Relaxed structures: P21/m TaSe3(001) on P63/mmc WS2(0001)

3 cells of TaSe3(001) on 12 of WS2(0001), with [100] along [1-210]; the film is strained by +4.0% and −3.8% in the plane and +0.5% along its normal. The learned potential PET-MAD placed the film on the substrate, for up to three pairs of terminations. DFT then relaxed up to 6 Å on each side of the interface, with the rest of the substrate held and the rest of the film rigid, and the same atoms of each slab alone.

The interface (96 S, 72 Se, 24 Ta and 48 W atoms), relaxed in r2SCAN+rVV10:
240
Lattice="-4.7511 -8.2292 0 9.5022 -5.4861 0 0 0 57.6" pbc="T T F"
S 1.585 -10.059 6.993
S 4.752 -10.059 6.993
S -3.166 -7.316 6.993
S 0.001 -7.316 6.993
S 3.169 -7.316 6.993
S 6.336 -7.316 6.993
S -1.583 -4.573 6.993
S 1.585 -4.573 6.993
S 4.752 -4.573 6.993
S 7.92 -4.573 6.993
S 0.001 -1.83 6.993
S 3.169 -1.83 6.993
W 4.751 -11.888 8.554
W -0.001 -9.145 8.554
W 3.167 -9.145 8.554
W 6.334 -9.145 8.554
W -1.584 -6.402 8.554
W 1.583 -6.402 8.554
W 4.751 -6.402 8.554
W 7.918 -6.402 8.554
W 0 -3.659 8.554
W 3.167 -3.659 8.554
W 6.334 -3.659 8.554
W 1.583 -0.916 8.554
S 1.584 -10.058 10.116
S 4.751 -10.058 10.116
S -3.167 -7.315 10.116
S 0 -7.315 10.116
S 3.168 -7.315 10.116
S 6.335 -7.315 10.116
S -1.584 -4.572 10.116
S 1.584 -4.572 10.116
S 4.751 -4.572 10.116
S 7.919 -4.572 10.116
S 0 -1.829 10.116
S 3.168 -1.829 10.116
S 4.751 -11.887 13.169
S 0 -9.143 13.169
S 3.167 -9.143 13.169
S 6.335 -9.143 13.169
S -1.584 -6.401 13.169
S 1.584 -6.401 13.169
S 4.751 -6.401 13.169
S 7.918 -6.4 13.169
S 0 -3.657 13.169
S 3.167 -3.657 13.169
S 6.335 -3.657 13.169
S 1.584 -0.914 13.169
W 1.584 -10.058 14.731
W 4.751 -10.058 14.731
W -3.167 -7.315 14.731
W 0 -7.315 14.731
W 3.167 -7.315 14.731
W 6.335 -7.315 14.731
W -1.584 -4.572 14.731
W 1.584 -4.572 14.731
W 4.751 -4.572 14.731
W 7.919 -4.572 14.731
W 0 -1.829 14.731
W 3.167 -1.829 14.731
S 4.751 -11.887 16.293
S 0 -9.143 16.293
S 3.167 -9.143 16.293
S 6.335 -9.143 16.293
S -1.584 -6.401 16.293
S 1.584 -6.401 16.293
S 4.751 -6.401 16.293
S 7.918 -6.4 16.293
S 0 -3.657 16.293
S 3.167 -3.657 16.293
S 6.335 -3.657 16.293
S 1.584 -0.914 16.293
S 1.584 -10.058 19.379
S 4.751 -10.058 19.379
S -3.167 -7.315 19.379
S 0 -7.315 19.379
S 3.167 -7.315 19.379
S 6.335 -7.315 19.379
S -1.584 -4.572 19.379
S 1.584 -4.572 19.379
S 4.751 -4.572 19.379
S 7.919 -4.572 19.379
S 0 -1.829 19.379
S 3.167 -1.829 19.379
W 4.751 -11.887 20.941
W 0 -9.143 20.941
W 3.167 -9.143 20.941
W 6.335 -9.143 20.941
W -1.584 -6.401 20.941
W 1.584 -6.401 20.941
W 4.751 -6.401 20.941
W 7.918 -6.4 20.941
W 0 -3.657 20.941
W 3.167 -3.657 20.941
W 6.335 -3.657 20.941
W 1.584 -0.914 20.941
S 1.584 -10.058 22.502
S 4.751 -10.058 22.502
S -3.167 -7.315 22.502
S 0 -7.315 22.502
S 3.167 -7.315 22.502
S 6.335 -7.315 22.502
S -1.584 -4.572 22.502
S 1.584 -4.572 22.502
S 4.751 -4.572 22.502
S 7.919 -4.572 22.502
S 0 -1.829 22.502
S 3.167 -1.829 22.502
S 1.59 -11.882 25.564
S 4.752 -11.882 25.588
S -3.173 -9.136 25.573
S 0 -9.135 25.565
S 3.177 -9.142 25.579
S 6.332 -9.145 25.591
S -1.591 -6.393 25.586
S 1.578 -6.408 25.57
S 4.753 -6.41 25.57
S 7.916 -6.4 25.581
S -0.014 -3.655 25.576
S 3.162 -3.661 25.551
W 3.164 -12.797 27.141
W 1.582 -10.048 27.126
W -3.169 -7.312 27.148
W -0.005 -7.314 27.139
W 3.166 -7.313 27.137
W 6.332 -7.314 27.147
W 1.576 -4.575 27.12
W 4.751 -4.573 27.115
W 0.002 -1.828 27.14
W 3.17 -1.831 27.118
W 4.75 -10.057 27.155
W -1.586 -4.568 27.154
S 1.569 -11.87 28.676
S 4.745 -11.89 28.718
S -3.15 -9.152 28.69
S -0.005 -9.147 28.698
S 3.159 -9.138 28.708
S 6.332 -9.139 28.722
S -1.584 -6.4 28.715
S 1.579 -6.398 28.695
S 4.745 -6.389 28.7
S 7.919 -6.399 28.699
S 0.009 -3.655 28.708
S 3.164 -3.668 28.654
Se 6.54 -4.898 31.662
Se 3.407 -2.967 31.75
Se 0.191 -1.218 31.672
Se 4.983 -7.546 32.338
Se 1.837 -5.691 32.343
Se -1.343 -3.89 32.336
Se 5.227 -10.789 32.587
Se 2.056 -8.958 32.587
Se -1.104 -7.135 32.588
Ta 7.488 -6.876 33.029
Ta 4.337 -5.025 33.037
Ta 1.163 -3.193 33.039
Ta 4.038 -9.187 34.31
Ta 0.877 -7.349 34.309
Ta -2.296 -5.528 34.309
Se 6.381 -5.146 34.68
Se 3.209 -3.318 34.703
Se 0.037 -1.484 34.684
Se 4.711 -11.676 34.958
Se 1.542 -9.842 34.954
Se 6.537 -8.517 35.03
Se -1.619 -8.017 34.952
Se 3.375 -6.684 35.029
Se 0.204 -4.853 35.03
Se 4.123 -9.04 37.086
Se 0.956 -7.211 37.086
Se -2.212 -5.382 37.086
Se 5.952 -5.868 37.154
Se 2.784 -4.039 37.154
Se -0.383 -2.211 37.154
Se 4.306 -12.363 37.521
Se 1.138 -10.535 37.521
Se -2.029 -8.706 37.521
Ta 6.615 -8.373 37.772
Ta 3.447 -6.544 37.772
Ta 0.28 -4.715 37.772
Ta 3.195 -10.637 39.188
Ta 0.028 -8.808 39.188
Ta -3.139 -6.979 39.188
Se 5.477 -6.641 39.471
Se 2.309 -4.813 39.471
Se -0.858 -2.984 39.471
Se 5.711 -9.935 39.762
Se 2.544 -8.107 39.762
Se -0.623 -6.278 39.762
Se 3.986 -12.931 40.307
Se 0.818 -11.103 40.307
Se -2.349 -9.274 40.307
Se 3.391 -10.295 41.958
Se 0.224 -8.467 41.958
Se -2.944 -6.638 41.958
Se 6.417 -5.063 42.499
Se 3.25 -3.234 42.499
Se 0.082 -1.405 42.499
Se 6.655 -8.355 42.791
Se 3.488 -6.526 42.791
Se 0.32 -4.698 42.791
Ta 4.18 -12.587 43.077
Ta 1.013 -10.759 43.077
Ta -2.155 -8.93 43.077
Ta 5.511 -6.62 44.49
Ta 2.344 -4.791 44.49
Ta -0.823 -2.962 44.49
Se 3.067 -10.868 44.75
Se -0.1 -9.04 44.75
Se -3.268 -7.211 44.75
Se 6.176 -9.123 45.105
Se 3.009 -7.294 45.105
Se -0.159 -5.465 45.105
Se 8.007 -5.959 45.179
Se 4.84 -4.131 45.179
Se 1.672 -2.302 45.179
Se 5.573 -6.512 47.235
Se 2.405 -4.683 47.235
Se -0.762 -2.854 47.235
Se 2.655 -11.573 47.341
Se -0.512 -9.744 47.341
Se -3.679 -7.915 47.341
Se 5.738 -9.876 47.623
Se 2.57 -8.048 47.623
Se -0.597 -6.219 47.623
Ta 8.069 -5.848 47.924
Ta 4.901 -4.019 47.924
Ta 1.734 -2.191 47.924
Ta 4.635 -8.134 49.268
Ta 1.467 -6.305 49.268
Ta -1.7 -4.477 49.268
Se 6.93 -4.167 49.625
Se 3.763 -2.338 49.625
Se 0.595 -0.51 49.625
Se 7.145 -7.438 49.921
Se 3.977 -5.609 49.921
Se 0.81 -3.781 49.921
Se 5.633 -10.066 50.69
Se 2.466 -8.238 50.69
Se -0.702 -6.409 50.69

The strained slab of P21/m TaSe3(001) alone (72 Se and 24 Ta atoms), relaxed in r2SCAN+rVV10:
96
Lattice="-4.7511 -8.2292 0 9.5022 -5.4861 0 0 0 33.6" pbc="T T F"
Se 6.462 -5.001 7.19
Se 3.294 -3.173 7.19
Se 0.127 -1.344 7.191
Se 4.947 -7.613 7.991
Se 1.779 -5.784 7.991
Se -1.388 -3.956 7.991
Se 5.196 -10.838 8.272
Se 2.029 -9.009 8.272
Se -1.138 -7.18 8.272
Ta 7.459 -6.92 8.624
Ta 4.292 -5.091 8.624
Ta 1.124 -3.263 8.624
Ta 4.015 -9.222 9.987
Ta 0.848 -7.393 9.987
Ta -2.319 -5.564 9.987
Se 6.348 -5.189 10.281
Se 3.181 -3.36 10.281
Se 0.014 -1.531 10.281
Se 4.686 -11.715 10.621
Se 1.518 -9.886 10.621
Se -1.649 -8.058 10.621
Se 6.518 -8.544 10.684
Se 3.351 -6.716 10.684
Se 0.183 -4.887 10.684
Se 4.109 -9.059 12.744
Se 0.942 -7.231 12.744
Se -2.226 -5.402 12.744
Se 5.938 -5.888 12.811
Se 2.77 -4.059 12.811
Se -0.397 -2.23 12.811
Se 4.292 -12.383 13.178
Se 1.125 -10.555 13.178
Se -2.043 -8.726 13.178
Ta 6.601 -8.392 13.429
Ta 3.434 -6.564 13.429
Ta 0.266 -4.735 13.429
Ta 3.182 -10.657 14.846
Ta 0.014 -8.828 14.846
Ta -3.153 -6.999 14.846
Se 5.463 -6.661 15.129
Se 2.296 -4.832 15.129
Se -0.872 -3.004 15.129
Se 5.698 -9.955 15.42
Se 2.53 -8.127 15.42
Se -0.637 -6.298 15.42
Se 3.972 -12.951 15.965
Se 0.805 -11.123 15.965
Se -2.363 -9.294 15.965
Se 3.377 -10.315 17.616
Se 0.21 -8.487 17.616
Se -2.958 -6.658 17.616
Se 6.404 -5.082 18.157
Se 3.236 -3.254 18.157
Se 0.069 -1.425 18.157
Se 6.641 -8.375 18.448
Se 3.474 -6.546 18.448
Se 0.307 -4.718 18.448
Ta 4.167 -12.607 18.734
Ta 0.999 -10.778 18.734
Ta -2.168 -8.95 18.734
Ta 5.498 -6.64 20.147
Ta 2.33 -4.811 20.147
Ta -0.837 -2.982 20.147
Se 3.053 -10.888 20.407
Se -0.114 -9.06 20.407
Se -3.281 -7.231 20.407
Se 6.162 -9.143 20.762
Se 2.995 -7.314 20.762
Se 7.993 -5.979 20.837
Se -0.173 -5.485 20.762
Se 4.826 -4.151 20.837
Se 1.658 -2.322 20.837
Se 5.559 -6.532 22.893
Se 2.392 -4.703 22.893
Se -0.776 -2.874 22.893
Se 2.642 -11.592 22.999
Se -0.526 -9.764 22.999
Se -3.693 -7.935 22.999
Se 5.724 -9.896 23.28
Se 2.557 -8.068 23.28
Se -0.611 -6.239 23.28
Ta 8.055 -5.868 23.582
Ta 4.887 -4.039 23.582
Ta 1.72 -2.211 23.582
Ta 4.621 -8.154 24.925
Ta 1.453 -6.325 24.925
Ta -1.714 -4.497 24.925
Se 6.916 -4.187 25.282
Se 3.749 -2.358 25.282
Se 0.582 -0.53 25.282
Se 7.131 -7.458 25.579
Se 3.964 -5.629 25.579
Se 0.796 -3.801 25.579
Se 5.619 -10.086 26.348
Se 2.452 -8.258 26.348
Se -0.716 -6.429 26.348
